Relaxed crystal structures

TlCo2Te2 (Cmmm), relaxed in r2SCAN:
{"group": "Cmmm", "cell": {"a": 5.568, "b": 15.785, "c": 5.598}, "sites": [["Tl", "2a", 0, 0, 0], ["Tl", "2c", 0.5, 0, 0.5], ["Co", "8m", 0.25, 0.25, 0.2274], ["Te", "4i", 0, 0.362, 0], ["Te", "4j", 0, 0.1499, 0.5]]}

CsCo4As4 (Cmmm), relaxed in r2SCAN:
{"group": "Cmmm", "cell": {"a": 5.189, "b": 15.996, "c": 5.189}, "sites": [["Cs", "2a", 0, 0, 0], ["Co", "8m", 0.25, 0.25, 0.25], ["As", "4i", 0, 0.334, 0], ["As", "4j", 0, 0.166, 0.5]]}

CsCo2As2 (Amm2), relaxed in r2SCAN:
{"group": "Amm2", "cell": {"a": 3.774, "b": 3.791, "c": 15.896}, "sites": [["Co", "2b", 0.5, 0, 0], ["Co", "2a", 0, 0, 0.5005], ["As", "2a", 0, 0, 0.0817], ["As", "2b", 0.5, 0, 0.4194], ["Cs", "2b", 0.5, 0, 0.7287]]}

CsCo2As2 (P-3m1), relaxed in r2SCAN:
{"group": "P-3m1", "cell": {"a": 3.895, "c": 8.595}, "sites": [["Cs", "1a", 0, 0, 0], ["As", "2d", "1/3", "2/3", 0.3267], ["Co", "2d", "1/3", "2/3", 0.5927]]}
